Relaxed structures from a DFT study of interstitial H in amorphous Sn-Zn oxide (Sn:Zn = 1:2)

They can include metastable forms and reference structures, such as a clean host or a free molecule. Learned potentials proposed many of the starting structures, and made any amorphous part.

A periodic cell (HO88Sn22Zn44, charge +1), relaxed in r2SCAN:
155
Lattice="12.6214 0 0 0 12.6214 0 0 0 12.6214" pbc="T T T"
Zn 8.15 5.704 0.135
Sn 7.505 2.414 0.161
Zn 11.937 2.103 0.317
O 3.729 3.464 0.385
Zn 1.783 3.508 0.597
O 1.206 5.347 0.568
O 11.754 6.932 0.616
Sn 4.89 8.802 0.627
Zn 10.85 8.653 0.734
Zn 10.002 0.132 0.886
Zn 5.234 0.44 0.858
O 3.237 9.825 0.889
O 11.1 3.697 0.973
O 9.197 11.041 0.99
O 8.188 4.093 1.095
O 4.494 6.908 1.22
O 7.502 7.158 1.18
Zn 1.426 9.056 1.192
Zn 0.271 11.647 1.378
O 8.852 1.601 1.527
Zn 2.656 6.287 1.525
Zn 12.064 5.291 1.611
O 11.699 0.565 1.705
O 6.011 2.213 1.691
O 12.275 9.774 1.787
O 0.969 2.767 2.244
Sn 4.599 3.585 2.186
Sn 9.643 3.39 2.339
O 1.808 7.701 2.54
O 10.024 8.422 2.489
O 5.744 8.968 2.46
O 4.714 12.217 2.458
O 3.108 4.865 2.735
Zn 8.808 6.999 2.722
O 5.936 4.922 2.799
Zn 9.018 10.926 2.837
O 1.374 12.501 2.778
Sn 5.729 6.944 2.853
Zn 7.176 1.484 3.116
O 9.947 5.361 3.142
Zn 3.234 0.513 3.199
Zn 5.079 10.571 3.299
Sn 12.55 1.306 3.385
O 7.633 12.135 3.379
O 0.165 5.212 3.488
O 3.632 2.447 3.571
Sn 11.525 9.116 3.635
O 10.883 2.449 3.733
Sn 1.748 3.845 3.78
O 8.266 3.068 3.866
O 7.354 6.841 4.044
O 3.308 10.091 4.127
O 10.241 10.52 4.225
O 4.278 7.094 4.299
Sn 2.515 8.289 4.281
Zn 1.377 11.235 4.288
Zn 7.122 4.565 4.395
O 0.693 9.448 4.464
Sn 11.268 5.708 4.615
O 0.993 2.29 4.802
O 6.171 1.34 4.918
O 11.105 7.643 5.033
Zn 9.563 2.214 5.14
O 2.76 12.554 5.1
O 12.448 12.616 5.085
O 5.835 10.756 5.309
Sn 7.184 12.327 5.289
Zn 4.562 2.298 5.403
Zn 3.956 5.491 5.377
H 9.12 9.246 5.449
O 5.441 4.135 5.491
O 2.218 4.734 5.478
O 9.165 0.314 5.74
Zn 10.779 11.709 5.679
Zn 3.773 11.079 5.755
Zn 7.481 7.354 5.923
O 2.543 7.968 6.208
Sn 1.425 0.934 6.304
O 10.999 4.882 6.319
O 7.744 5.367 6.262
O 8.841 8.766 6.252
O 3.095 2.168 6.75
O 11.305 10.27 6.893
O 9.406 2.773 6.979
Zn 1.654 3.713 7.018
O 6.103 8.222 7.014
Zn 4.229 7.802 7.139
O 7.161 11.944 7.25
Sn 10.645 8.385 7.257
Sn 6.144 10.173 7.341
Sn 6.125 4.572 7.38
O 4.436 5.711 7.426
O 0.443 2.239 7.465
Sn 9.345 4.737 7.536
O 4.1 10.392 7.507
O 1.506 11.922 7.465
Zn 8.787 0.918 7.595
O 12.365 7.454 7.606
Zn 1.44 8.309 7.776
Zn 11.294 2.436 8.019
O 9.666 6.637 8.149
O 5.749 2.817 8.16
Zn 12.513 10.951 8.194
Zn 4.049 1.996 8.42
O 1.448 5.002 8.404
Zn 12.231 5.733 8.573
O 10.473 0.808 8.717
O 7.686 4.568 8.752
O 3.143 7.695 8.792
Sn 2.878 11.374 8.934
O 10.837 4.147 8.953
O 1.414 9.849 9.031
O 4.35 0.195 9.097
O 9.995 8.922 9.093
Sn 3.104 5.72 9.175
Zn 6.282 12.502 9.182
O 7.741 1.13 9.275
O 6.468 10.526 9.261
Zn 7.049 2.932 9.691
O 1.696 0.15 10.018
O 11.769 11.026 10.03
O 3.402 2.956 10.062
O 4.857 5.36 10.071
Sn 9.649 7.266 10.197
O 11.725 6.628 10.279
Sn 9.466 0.759 10.411
Zn 10.024 10.278 10.435
Zn 6.008 6.748 10.503
O 7.622 7.595 10.638
Zn 5.465 9.816 10.614
O 3.551 10.402 10.602
Zn 9.988 4.036 10.678
Zn 2.888 8.371 10.655
O 2.209 6.297 10.87
Zn 0.488 9.926 10.851
O 8.764 11.613 10.85
Zn 12.585 12.552 10.962
Sn 2.613 1.508 11.111
O 8.994 2.518 11.265
O 9.369 5.646 11.342
O 4.772 8.106 11.33
Zn 4.616 3.917 11.354
O 6.454 3.449 11.454
O 11.009 0.743 11.763
Sn 0.436 6.61 11.753
O 9.779 8.726 11.764
O 0.986 2.269 11.942
O 1.203 8.496 11.891
O 6.791 0.554 12.322
O 0.936 11.337 12.259
Zn 2.902 11.281 12.288
O 3.597 0.448 12.423
Zn 7.899 8.554 12.384
O 6.427 9.921 12.42
Zn 7.673 11.472 12.491

A periodic cell (HO88Sn22Zn44, charge +1), relaxed in HSE06:
155
Lattice="12.6214 0 0 0 12.6214 0 0 0 12.6214" pbc="T T T"
Zn 8.158 5.69 0.136
Sn 7.504 2.415 0.17
Zn 11.94 2.097 0.33
O 3.74 3.458 0.399
O 1.216 5.353 0.542
Zn 1.795 3.512 0.604
O 11.774 6.927 0.619
Sn 4.892 8.799 0.629
Zn 10.847 8.629 0.741
Zn 9.996 0.148 0.897
Zn 5.222 0.463 0.859
O 3.246 9.816 0.875
O 11.095 3.688 0.99
O 9.189 11.062 1.008
O 8.192 4.084 1.098
O 4.501 6.915 1.222
O 7.503 7.147 1.176
Zn 1.43 9.051 1.191
Zn 0.258 11.645 1.386
O 8.847 1.615 1.534
Zn 2.659 6.283 1.538
Zn 12.08 5.275 1.599
O 11.697 0.568 1.716
O 6.014 2.226 1.698
O 12.279 9.767 1.794
O 0.969 2.764 2.249
Sn 4.597 3.581 2.191
Sn 9.641 3.388 2.344
O 1.822 7.704 2.546
O 10.025 8.426 2.497
O 5.74 8.96 2.453
O 4.711 12.222 2.457
O 3.093 4.842 2.725
Zn 8.802 7.004 2.722
O 5.911 4.927 2.803
O 1.359 12.507 2.782
Sn 5.72 6.944 2.851
Zn 9.011 10.91 2.851
Zn 7.178 1.481 3.123
O 9.944 5.356 3.139
Zn 3.226 0.508 3.201
Zn 5.083 10.574 3.295
Sn 12.549 1.31 3.385
O 7.644 12.131 3.414
O 0.161 5.19 3.489
O 3.64 2.448 3.568
Sn 11.536 9.111 3.627
O 10.88 2.439 3.725
Sn 1.742 3.838 3.778
O 8.271 3.076 3.865
O 7.337 6.84 4.035
O 3.317 10.087 4.124
O 10.256 10.501 4.228
O 4.268 7.091 4.281
Sn 2.52 8.303 4.272
Zn 1.357 11.251 4.298
Zn 7.12 4.572 4.389
O 0.702 9.454 4.443
Sn 11.267 5.712 4.592
O 0.999 2.282 4.791
O 6.183 1.34 4.936
O 11.17 7.633 4.994
O 12.441 0.008 5.086
Zn 9.562 2.216 5.139
O 2.741 12.553 5.103
O 5.826 10.783 5.315
Sn 7.185 12.335 5.306
Zn 4.564 2.305 5.399
Zn 3.958 5.49 5.372
H 9.184 9.208 5.442
O 5.448 4.139 5.498
O 2.229 4.716 5.466
Zn 3.774 11.088 5.741
Zn 10.776 11.698 5.676
O 9.159 0.316 5.757
Zn 7.483 7.36 5.916
O 2.546 7.96 6.185
O 8.901 8.714 6.23
Sn 1.424 0.942 6.299
O 10.962 4.909 6.288
O 7.738 5.376 6.272
O 3.094 2.156 6.751
O 11.296 10.264 6.914
O 9.42 2.791 6.976
Zn 1.667 3.709 7.018
O 6.104 8.256 6.983
Zn 4.235 7.798 7.124
O 7.166 11.915 7.247
Sn 10.649 8.388 7.293
Sn 6.111 10.188 7.337
O 0.439 2.243 7.442
Sn 6.132 4.571 7.373
O 4.463 5.719 7.432
Sn 9.347 4.749 7.53
O 4.082 10.398 7.498
O 1.502 11.95 7.475
Zn 8.809 0.945 7.604
O 12.36 7.465 7.619
Zn 1.446 8.318 7.752
Zn 11.299 2.452 8.025
O 5.735 2.839 8.167
O 9.678 6.632 8.171
Zn 12.513 10.966 8.201
Zn 4.048 1.986 8.426
O 1.47 5.004 8.402
Zn 12.241 5.743 8.595
O 10.474 0.836 8.747
O 7.691 4.557 8.73
O 3.152 7.7 8.777
O 10.834 4.16 8.944
Sn 2.874 11.381 8.924
O 1.419 9.859 9.013
O 4.351 0.174 9.063
O 9.977 8.909 9.107
Sn 3.106 5.742 9.168
O 6.443 10.515 9.248
Zn 6.291 12.492 9.164
O 7.744 1.129 9.273
Zn 7.046 2.932 9.689
O 1.696 0.14 10.027
O 11.766 11.02 10.035
O 3.402 2.913 10.082
O 4.823 5.363 10.087
Sn 9.646 7.259 10.207
O 11.725 6.63 10.298
Sn 9.456 0.766 10.421
Zn 10.02 10.274 10.444
Zn 5.983 6.754 10.513
O 7.623 7.559 10.643
Zn 2.888 8.371 10.647
Zn 5.448 9.837 10.625
O 3.535 10.406 10.586
Zn 9.976 4.035 10.665
O 2.184 6.326 10.836
Zn 0.513 9.941 10.841
O 8.769 11.624 10.856
Zn 12.567 12.544 10.968
Sn 2.593 1.492 11.121
O 8.985 2.515 11.268
Zn 4.614 3.89 11.35
O 9.383 5.647 11.345
O 4.766 8.115 11.338
O 6.456 3.437 11.46
O 10.996 0.751 11.766
Sn 0.439 6.624 11.753
O 9.775 8.714 11.767
O 1.198 8.501 11.891
O 0.991 2.267 11.954
O 6.803 0.561 12.348
O 0.931 11.344 12.266
Zn 2.895 11.275 12.281
O 3.599 0.441 12.404
Zn 7.889 8.535 12.376
O 6.421 9.912 12.423
Zn 7.673 11.469 12.495

A periodic cell (HO88Sn22Zn44, net moment 1 μB), relaxed in r2SCAN:
155
Lattice="12.6214 0 0 0 12.6214 0 0 0 12.6214" pbc="T T T"
Sn 7.516 2.364 0.168
Zn 8.215 5.682 0.154
Zn 11.914 2.064 0.287
O 3.738 3.389 0.371
O 1.21 5.363 0.539
Zn 1.792 3.516 0.616
O 11.694 6.879 0.564
Sn 4.898 8.786 0.607
Zn 10.857 8.634 0.703
Zn 5.222 0.431 0.825
O 3.249 9.818 0.857
Zn 10.027 0.047 0.952
O 11.116 3.678 0.965
O 9.203 10.968 1.01
O 8.208 4.058 1.071
O 7.568 7.163 1.138
O 4.499 6.879 1.18
Zn 1.481 9.024 1.205
Zn 0.311 11.621 1.385
O 8.923 1.583 1.469
Zn 2.657 6.288 1.521
Zn 12.083 5.264 1.593
O 11.746 0.556 1.683
O 6.046 2.176 1.728
O 12.329 9.72 1.731
Sn 4.612 3.545 2.173
O 1 2.76 2.259
Sn 9.659 3.35 2.325
O 5.735 8.924 2.433
O 4.7 12.204 2.407
O 10.058 8.431 2.478
O 1.842 7.687 2.574
O 3.103 4.818 2.664
O 5.953 4.894 2.746
Zn 8.814 7.029 2.73
Sn 5.707 6.905 2.833
O 1.403 12.462 2.805
Zn 8.91 10.726 2.861
O 9.938 5.351 3.136
Zn 7.122 1.443 3.227
Zn 3.272 0.486 3.255
Zn 5.095 10.568 3.275
Sn 12.584 1.28 3.389
O 7.75 12.187 3.4
O 0.173 5.214 3.478
O 3.693 2.428 3.603
Sn 11.58 9.159 3.598
O 10.906 2.433 3.721
O 8.266 3.041 3.846
Sn 1.785 3.842 3.793
H 7.978 9.7 3.798
O 10.524 10.774 3.943
O 7.346 6.784 4.018
O 3.306 10.089 4.137
O 4.3 7.059 4.277
Sn 2.566 8.279 4.322
Zn 1.497 11.196 4.339
Zn 7.124 4.55 4.373
O 0.72 9.413 4.505
Sn 11.268 5.719 4.587
O 1.029 2.289 4.801
O 11.062 7.673 5.004
O 12.498 0.021 5.108
O 6.264 1.225 5.084
Zn 9.555 2.159 5.101
O 5.816 10.756 5.092
O 2.839 12.525 5.159
Sn 7.232 12.112 5.328
Zn 4.645 2.27 5.436
O 5.474 4.137 5.486
O 2.245 4.758 5.47
Zn 3.951 5.613 5.548
Zn 10.805 11.722 5.603
O 9.194 0.297 5.727
Zn 4.022 11.079 5.798
Zn 7.428 7.317 5.875
O 2.682 7.882 6.24
Sn 1.468 0.934 6.305
O 11.049 4.998 6.347
O 7.798 5.324 6.259
O 8.738 8.732 6.335
O 3.131 2.182 6.753
O 9.525 2.768 6.942
O 11.217 10.29 6.873
Zn 1.704 3.724 7.02
Sn 10.599 8.383 7.081
O 7.529 11.485 7.233
O 6.293 8.132 7.271
Zn 4.359 8.396 7.333
Sn 6.169 4.522 7.379
O 0.5 2.26 7.472
Sn 9.382 4.719 7.524
O 4.477 5.616 7.487
O 3.931 10.299 7.51
O 1.423 11.945 7.485
Zn 8.899 0.896 7.555
O 12.333 7.582 7.61
Zn 1.5 8.313 7.722
Sn 7.62 9.54 7.879
Zn 11.356 2.443 8.02
O 5.787 2.759 8.14
Zn 12.492 10.911 8.147
O 9.726 6.642 8.174
O 1.452 5.093 8.328
Zn 4.092 1.923 8.419
Zn 12.234 5.811 8.521
O 10.543 0.81 8.737
O 7.744 4.481 8.75
O 3.206 7.736 8.812
Zn 6.317 12.254 8.837
O 4.42 0.084 8.927
O 10.871 4.163 8.946
O 9.45 9.063 8.9
Sn 2.864 11.332 8.861
O 1.37 9.82 9.017
Sn 3.14 5.76 9.11
O 7.754 0.986 9.15
O 6.653 10.391 9.373
Zn 7.063 2.788 9.665
O 1.699 0.121 10.009
O 3.417 2.882 10.038
O 11.731 10.925 9.996
O 4.815 5.351 10.139
O 11.697 6.761 10.221
Sn 9.611 7.239 10.156
Sn 9.459 0.711 10.384
Zn 10.005 10.242 10.412
Zn 5.974 6.74 10.492
Zn 9.931 3.997 10.613
O 7.601 7.588 10.566
Zn 5.401 9.841 10.578
O 3.529 10.397 10.576
Zn 2.872 8.35 10.661
O 2.145 6.293 10.785
Zn 0.508 9.892 10.835
O 8.782 11.583 10.883
Zn 12.555 12.493 10.903
Sn 2.564 1.5 11.117
O 8.952 2.474 11.188
Zn 4.619 3.848 11.331
O 9.361 5.619 11.301
O 4.763 8.104 11.315
O 6.444 3.334 11.423
O 11.008 0.698 11.739
Sn 0.409 6.607 11.717
O 9.799 8.689 11.677
O 0.967 2.313 11.938
O 1.205 8.471 11.909
O 0.917 11.325 12.232
O 6.81 0.513 12.349
Zn 7.885 8.544 12.329
Zn 2.887 11.271 12.256
O 3.589 0.43 12.386
O 6.429 9.9 12.407
Zn 7.685 11.44 12.514

A periodic cell (HO88Sn22Zn44, net moment 1 μB), relaxed in HSE06:
155
Lattice="12.6214 0 0 0 12.6214 0 0 0 12.6214" pbc="T T T"
Sn 7.53 2.366 0.172
Zn 8.208 5.685 0.187
Zn 11.963 2.088 0.307
O 3.772 3.399 0.397
O 1.237 5.367 0.537
Sn 4.875 8.79 0.547
Zn 1.828 3.522 0.621
O 11.731 6.876 0.575
Zn 10.857 8.606 0.728
Zn 10.069 0.108 0.804
Zn 5.204 0.484 0.796
O 3.28 9.828 0.904
O 11.122 3.679 0.987
O 9.222 11.028 0.98
O 8.22 4.051 1.083
O 7.528 7.175 1.189
Zn 1.469 9.025 1.215
O 4.524 6.971 1.265
Zn 0.286 11.618 1.405
O 8.936 1.583 1.455
Zn 12.106 5.258 1.603
Zn 2.651 6.281 1.568
O 11.75 0.57 1.686
O 6.064 2.177 1.733
O 12.324 9.722 1.764
Sn 4.624 3.518 2.192
O 1.024 2.758 2.265
Sn 9.667 3.334 2.33
H 6.763 9.213 2.279
O 4.648 12.271 2.378
O 10.062 8.418 2.499
O 5.834 9.024 2.462
O 1.861 7.7 2.584
O 3.137 4.812 2.681
O 5.977 4.847 2.775
Zn 8.855 6.991 2.765
Zn 9.128 11.064 2.843
O 1.377 12.463 2.824
Sn 5.734 6.82 2.862
Zn 7.117 1.409 3.237
O 9.944 5.319 3.173
Zn 3.221 0.52 3.266
Zn 5.021 10.723 3.34
Sn 12.59 1.287 3.395
O 7.68 12.122 3.436
O 0.189 5.2 3.494
O 3.696 2.439 3.617
Sn 11.573 9.133 3.616
O 10.914 2.415 3.717
O 8.278 2.999 3.84
Sn 1.798 3.842 3.797
O 7.346 6.864 4.021
O 10.542 10.739 4.026
O 3.304 10.087 4.141
O 4.321 7.089 4.252
Sn 2.556 8.294 4.326
Zn 7.139 4.474 4.424
Zn 1.461 11.204 4.365
O 0.721 9.403 4.504
Sn 11.288 5.71 4.605
O 1.054 2.28 4.792
O 11.081 7.661 5.021
O 12.5 0.038 5.124
O 6.258 1.221 5.106
Zn 9.571 2.147 5.105
O 5.788 10.785 5.119
O 2.819 12.516 5.168
Sn 7.212 12.12 5.369
Zn 4.643 2.28 5.456
O 5.476 4.141 5.506
O 2.269 4.744 5.468
Zn 3.945 5.651 5.569
O 9.179 0.284 5.732
Zn 10.822 11.721 5.664
Zn 3.994 11.084 5.839
Zn 7.452 7.317 5.909
O 2.7 7.864 6.222
Sn 1.466 0.933 6.313
O 7.801 5.317 6.254
O 11.055 4.995 6.361
O 8.756 8.737 6.359
O 3.131 2.159 6.768
O 9.526 2.783 6.936
O 11.234 10.28 6.913
Zn 1.718 3.716 7.022
Sn 10.61 8.38 7.094
O 7.513 11.468 7.245
O 6.315 8.145 7.306
Zn 4.376 8.392 7.342
Sn 6.17 4.53 7.385
O 0.498 2.258 7.455
Sn 9.389 4.725 7.529
O 4.498 5.632 7.5
O 3.916 10.285 7.538
O 1.439 11.955 7.503
Zn 8.902 0.933 7.551
O 12.337 7.583 7.631
Zn 1.509 8.3 7.716
Sn 7.645 9.537 7.902
Zn 11.362 2.462 8.027
O 5.789 2.776 8.147
O 9.736 6.64 8.189
Zn 12.511 10.909 8.176
O 1.472 5.077 8.339
Zn 4.111 1.907 8.426
Zn 12.243 5.805 8.532
O 10.546 0.819 8.726
O 7.744 4.495 8.735
O 3.205 7.719 8.797
O 4.424 0.062 8.931
O 9.455 9.053 8.912
Sn 2.865 11.329 8.877
Zn 6.333 12.246 8.85
O 10.856 4.162 8.959
O 1.393 9.814 9.035
O 7.763 0.997 9.149
Sn 3.143 5.756 9.114
O 6.697 10.389 9.41
Zn 7.074 2.805 9.668
O 1.703 0.105 10.023
O 3.43 2.857 10.048
O 11.741 10.918 10.019
O 4.798 5.345 10.149
O 11.706 6.736 10.248
Sn 9.63 7.23 10.164
Sn 9.469 0.74 10.359
Zn 10.007 10.237 10.417
Zn 5.988 6.719 10.45
Zn 5.394 9.834 10.548
Zn 9.945 4.017 10.648
O 7.614 7.564 10.56
Zn 2.858 8.345 10.631
O 3.533 10.393 10.596
O 2.141 6.308 10.772
Zn 0.522 9.892 10.851
O 8.827 11.62 10.893
Zn 12.558 12.479 10.916
Sn 2.555 1.494 11.102
O 8.954 2.476 11.189
Zn 4.632 3.825 11.329
O 9.36 5.638 11.334
O 4.767 8.092 11.293
O 6.461 3.335 11.437
O 11.029 0.753 11.706
Sn 0.426 6.608 11.726
O 9.807 8.678 11.684
O 0.996 2.331 11.937
O 1.222 8.467 11.925
Zn 7.897 8.507 12.296
O 0.921 11.319 12.257
Zn 2.883 11.274 12.272
O 3.581 0.437 12.361
O 6.813 0.525 12.353
O 6.443 9.866 12.462
Zn 7.688 11.456 12.486

A periodic cell (HO88Sn22Zn44, charge -1), relaxed in r2SCAN:
155
Lattice="12.6214 0 0 0 12.6214 0 0 0 12.6214" pbc="T T T"
Sn 7.532 2.386 0.167
Zn 11.894 2.048 0.263
O 3.724 3.39 0.384
Zn 8.405 5.802 0.404
O 11.684 6.804 0.462
Zn 1.771 3.498 0.627
O 1.206 5.342 0.562
Sn 4.935 8.73 0.603
Zn 10.886 8.553 0.695
Zn 5.259 0.422 0.835
O 3.273 9.762 0.815
O 11.127 3.654 0.95
Zn 10.03 0.009 1.013
O 9.198 10.939 1.027
O 8.234 4.071 1.07
O 7.609 7.366 1.08
O 4.49 6.824 1.176
Zn 1.5 9.004 1.184
O 8.953 1.585 1.428
Zn 0.32 11.594 1.37
Zn 2.636 6.262 1.534
Zn 12.029 5.273 1.603
O 11.77 0.533 1.659
O 6.051 2.18 1.729
O 12.353 9.704 1.7
Sn 4.593 3.521 2.191
O 0.988 2.763 2.273
Sn 9.677 3.319 2.335
O 4.69 12.171 2.387
O 10.317 8.074 2.49
O 5.642 8.866 2.468
O 1.855 7.688 2.576
O 3.097 4.808 2.708
O 5.942 4.877 2.746
Zn 8.418 8.002 2.797
O 1.42 12.448 2.791
Sn 5.593 6.856 2.897
Zn 8.799 10.721 2.891
O 9.942 5.211 3.123
Zn 3.286 0.473 3.257
Zn 7.085 1.467 3.27
Zn 5.083 10.549 3.281
Sn 12.596 1.251 3.377
O 7.747 12.257 3.425
O 0.146 5.265 3.49
H 7.993 9.441 3.52
O 3.707 2.397 3.613
Sn 11.585 9.152 3.579
O 10.893 2.329 3.711
Sn 1.709 3.884 3.805
O 8.255 3.015 3.854
O 10.527 10.77 3.876
O 7.283 6.825 4.004
O 3.291 10.085 4.154
Zn 7.191 4.595 4.334
O 4.222 7.03 4.331
Sn 2.523 8.286 4.347
Zn 1.49 11.202 4.348
Sn 11.167 5.776 4.535
O 0.71 9.414 4.507
O 1.019 2.285 4.798
O 6.24 1.22 5.146
Zn 9.546 2.128 5.099
O 11.058 7.71 5.064
O 5.806 10.757 5.086
O 12.526 12.611 5.099
O 2.846 12.533 5.164
Sn 7.222 12.111 5.337
Zn 4.634 2.273 5.448
O 5.484 4.147 5.466
O 2.207 4.756 5.494
Zn 3.932 5.555 5.571
Zn 10.803 11.694 5.551
O 9.202 0.27 5.745
Zn 4.024 11.085 5.804
Zn 7.397 7.342 5.865
O 7.805 5.339 6.238
Sn 1.467 0.939 6.303
O 11.036 5.036 6.318
O 2.663 7.919 6.269
O 8.72 8.729 6.359
O 3.119 2.192 6.77
O 9.527 2.766 6.935
O 11.225 10.298 6.858
Zn 1.683 3.719 7.043
Sn 10.599 8.391 7.075
O 7.51 11.467 7.239
O 6.276 8.13 7.292
Zn 4.345 8.407 7.348
Sn 6.185 4.514 7.354
O 0.48 2.254 7.471
Sn 9.392 4.725 7.504
O 4.477 5.59 7.493
O 3.949 10.315 7.524
O 1.431 11.954 7.487
Zn 8.909 0.879 7.56
O 12.331 7.602 7.642
Zn 1.492 8.316 7.751
Sn 7.624 9.523 7.914
Zn 11.337 2.442 8.032
O 5.791 2.757 8.124
Zn 12.496 10.914 8.135
O 9.73 6.644 8.177
O 1.459 5.093 8.348
Zn 4.096 1.932 8.427
Zn 12.226 5.806 8.483
O 10.544 0.802 8.743
O 7.749 4.48 8.73
O 3.202 7.721 8.833
Zn 6.322 12.253 8.825
O 4.428 0.095 8.939
O 9.488 9.082 8.893
Sn 2.87 11.343 8.867
O 10.849 4.164 8.952
O 1.382 9.834 9.015
O 7.761 0.983 9.149
Sn 3.165 5.741 9.121
O 6.664 10.402 9.396
Zn 7.062 2.784 9.656
O 1.723 0.138 10.007
O 3.423 2.9 10.046
O 11.763 10.931 9.991
O 4.858 5.353 10.139
O 11.715 6.71 10.203
Sn 9.64 7.241 10.153
Sn 9.464 0.72 10.395
Zn 6.038 6.737 10.449
O 7.621 7.669 10.443
Zn 10.038 10.26 10.402
Zn 9.891 4.059 10.632
Zn 5.4 9.861 10.593
O 3.533 10.39 10.575
Zn 2.906 8.335 10.684
O 2.208 6.227 10.826
Zn 0.534 9.887 10.834
O 8.797 11.582 10.887
Zn 12.582 12.497 10.901
Sn 2.595 1.503 11.129
O 8.953 2.494 11.17
O 9.304 5.669 11.346
O 4.807 8.084 11.305
O 6.414 3.272 11.409
Zn 4.621 3.874 11.355
O 11.023 0.689 11.721
Sn 0.444 6.554 11.687
O 9.844 8.7 11.656
O 0.981 2.283 11.946
O 1.222 8.434 11.879
Zn 7.895 8.62 12.201
O 0.954 11.316 12.219
Zn 2.925 11.262 12.274
O 3.623 0.423 12.386
O 6.837 0.519 12.356
O 6.407 9.934 12.412
Zn 7.705 11.451 12.528

A periodic cell (HO88Sn22Zn44, charge -1), relaxed in HSE06:
155
Lattice="12.6214 0 0 0 12.6214 0 0 0 12.6214" pbc="T T T"
Sn 7.532 2.391 0.177
Zn 11.904 2.049 0.277
O 3.738 3.39 0.404
Zn 8.416 5.79 0.399
O 1.216 5.346 0.541
O 11.705 6.806 0.467
Zn 1.787 3.5 0.636
Sn 4.94 8.726 0.604
Zn 10.889 8.54 0.7
Zn 5.247 0.446 0.833
O 3.283 9.75 0.797
Zn 10.028 0.032 1.005
O 11.122 3.65 0.965
O 9.195 10.964 1.029
O 8.238 4.067 1.077
O 7.618 7.359 1.067
O 4.497 6.831 1.185
Zn 1.503 9.001 1.185
O 8.953 1.603 1.43
Zn 0.311 11.597 1.376
Zn 2.641 6.254 1.55
Zn 12.042 5.262 1.596
O 11.771 0.538 1.671
O 6.055 2.194 1.736
O 12.356 9.705 1.712
Sn 4.591 3.519 2.203
O 0.98 2.772 2.283
Sn 9.678 3.32 2.341
O 4.686 12.174 2.379
O 10.321 8.079 2.5
O 5.637 8.858 2.462
O 1.87 7.691 2.581
O 3.078 4.784 2.707
O 5.914 4.884 2.757
Zn 8.412 7.996 2.784
O 1.408 12.457 2.797
Sn 5.58 6.858 2.904
Zn 8.811 10.74 2.893
O 9.951 5.205 3.127
Zn 3.282 0.468 3.256
Zn 7.086 1.472 3.279
Zn 5.084 10.552 3.275
Sn 12.597 1.255 3.38
O 0.14 5.267 3.501
H 7.981 9.445 3.501
O 7.762 12.268 3.452
O 3.725 2.389 3.609
Sn 11.585 9.153 3.579
O 10.894 2.323 3.704
Sn 1.69 3.889 3.809
O 8.261 3.023 3.853
O 10.532 10.756 3.89
O 7.264 6.824 3.997
O 3.288 10.083 4.149
Zn 7.182 4.598 4.332
O 4.207 7.027 4.322
Sn 2.524 8.296 4.34
Zn 1.482 11.207 4.348
Sn 11.162 5.789 4.526
O 0.711 9.411 4.487
O 1.029 2.28 4.788
O 12.521 0.004 5.098
Zn 9.547 2.126 5.096
O 11.079 7.711 5.062
O 5.803 10.786 5.076
O 6.249 1.223 5.164
O 2.829 12.531 5.164
Sn 7.221 12.12 5.345
Zn 4.632 2.277 5.445
O 5.487 4.147 5.478
O 2.213 4.739 5.488
Zn 3.929 5.558 5.58
Zn 10.801 11.689 5.558
O 9.197 0.273 5.767
Zn 4.025 11.092 5.794
Zn 7.403 7.338 5.862
O 2.657 7.918 6.25
Sn 1.464 0.939 6.296
O 10.998 5.054 6.293
O 7.795 5.341 6.251
O 8.737 8.71 6.367
O 3.116 2.174 6.775
O 9.534 2.785 6.929
O 11.228 10.285 6.866
Zn 1.698 3.708 7.047
Sn 10.604 8.387 7.079
O 7.503 11.439 7.222
O 6.282 8.152 7.275
Zn 4.346 8.421 7.34
O 0.475 2.251 7.448
Sn 6.187 4.507 7.351
Sn 9.39 4.735 7.499
O 4.496 5.589 7.504
O 3.92 10.317 7.509
O 1.431 11.976 7.497
Zn 8.919 0.921 7.568
O 12.323 7.602 7.651
Zn 1.492 8.319 7.736
Sn 7.633 9.516 7.901
Zn 11.342 2.457 8.032
O 5.782 2.771 8.134
Zn 12.498 10.922 8.139
O 9.736 6.642 8.189
Zn 4.1 1.915 8.433
O 1.482 5.086 8.352
Zn 12.239 5.811 8.507
O 7.751 4.469 8.712
O 10.539 0.832 8.766
O 3.209 7.721 8.82
Zn 6.332 12.231 8.815
O 4.429 0.072 8.921
O 10.844 4.175 8.941
O 9.477 9.072 8.886
Sn 2.868 11.342 8.857
O 1.386 9.84 9.004
O 7.762 0.977 9.149
Sn 3.17 5.757 9.116
O 6.668 10.376 9.38
Zn 7.058 2.78 9.659
O 1.722 0.122 10.014
O 11.759 10.927 9.993
O 3.426 2.855 10.066
O 4.827 5.351 10.155
O 11.716 6.705 10.222
Sn 9.641 7.236 10.153
Sn 9.456 0.728 10.401
O 7.628 7.637 10.443
Zn 10.029 10.255 10.393
Zn 6.024 6.729 10.463
Zn 9.879 4.057 10.618
Zn 5.404 9.861 10.596
O 3.533 10.388 10.556
Zn 2.912 8.333 10.678
O 2.186 6.254 10.797
Zn 0.55 9.899 10.826
O 8.806 11.594 10.886
Zn 12.564 12.488 10.908
Sn 2.578 1.479 11.133
O 8.946 2.491 11.172
O 9.319 5.67 11.341
O 4.809 8.084 11.314
O 6.421 3.269 11.419
Zn 4.62 3.847 11.354
O 9.849 8.69 11.645
O 11.013 0.702 11.723
Sn 0.45 6.57 11.69
O 1.218 8.439 11.878
O 0.994 2.277 11.96
Zn 7.892 8.6 12.186
O 0.952 11.32 12.225
Zn 2.922 11.25 12.258
O 3.621 0.414 12.369
O 6.847 0.531 12.378
O 6.407 9.922 12.41
Zn 7.702 11.452 12.523
